Relaxed crystal structures

Ta4WOsB4 (P4/mnc), relaxed in PBE:
{"group": "P4/mnc", "cell": {"a": 6.058, "c": 6.607}, "sites": [["Ta", "8g", 0.1746, 0.6746, 0.25], ["W", "2a", 0, 0, 0], ["Os", "2b", 0, 0, 0.5], ["B", "8h", 0.1141, 0.3892, 0]]}

Ta2ReB2 (P4/mbm), no spin, relaxed in PBE:
{"group": "P4/mbm", "cell": {"a": 6.035, "c": 3.31}, "sites": [["Ta", "4g", 0.1744, 0.6744, 0], ["Re", "2b", 0, 0, 0.5], ["B", "4h", 0.3867, 0.8867, 0.5]]}

Ta2WB2 (Cmmm), relaxed in PBE:
{"group": "Cmmm", "cell": {"a": 3.178, "b": 11.862, "c": 3.276}, "sites": [["W", "2a", 0, 0, 0], ["Ta", "4j", 0, 0.3597, 0.5], ["B", "4i", 0, 0.2067, 0]]}

Ta4WOsB4 (P4/m), relaxed in PBE:
{"group": "P4/m", "cell": {"a": 6.029, "c": 6.693}, "sites": [["Os", "2g", 0, 0, 0.2268], ["W", "2h", 0.5, 0.5, 0.2542], ["Ta", "4j", 0.1787, 0.6696, 0], ["Ta", "4k", 0.1727, 0.6809, 0.5], ["B", "8l", 0.3864, 0.8888, 0.2501]]}

Ta5OsB4 (P4/m), no spin, relaxed in PBE:
{"group": "P4/m", "cell": {"a": 6.085, "c": 6.672}, "sites": [["Os", "2g", 0, 0, 0.2261], ["Ta", "2h", 0.5, 0.5, 0.2543], ["Ta", "4j", 0.1776, 0.6715, 0], ["Ta", "4k", 0.172, 0.6827, 0.5], ["B", "8l", 0.3876, 0.8895, 0.2502]]}

Ta3OsB3 (Cmcm), relaxed in PBE:
{"group": "Cmcm", "cell": {"a": 3.265, "b": 8.993, "c": 11.355}, "sites": [["Os", "4a", 0, 0, 0], ["Ta", "8f", 0, 0.2905, 0.1075], ["Ta", "4c", 0, 1.0028, 0.25], ["B", "8f", 0, 0.5974, 0.1117], ["B", "4c", 0, 0.7069, 0.25]]}

Ta2OsB2 (Cmmm), relaxed in PBE:
{"group": "Cmmm", "cell": {"a": 3.089, "b": 11.667, "c": 3.319}, "sites": [["Os", "2a", 0, 0, 0], ["Ta", "4j", 0, 0.3582, 0.5], ["B", "4i", 0, 0.2078, 0]]}
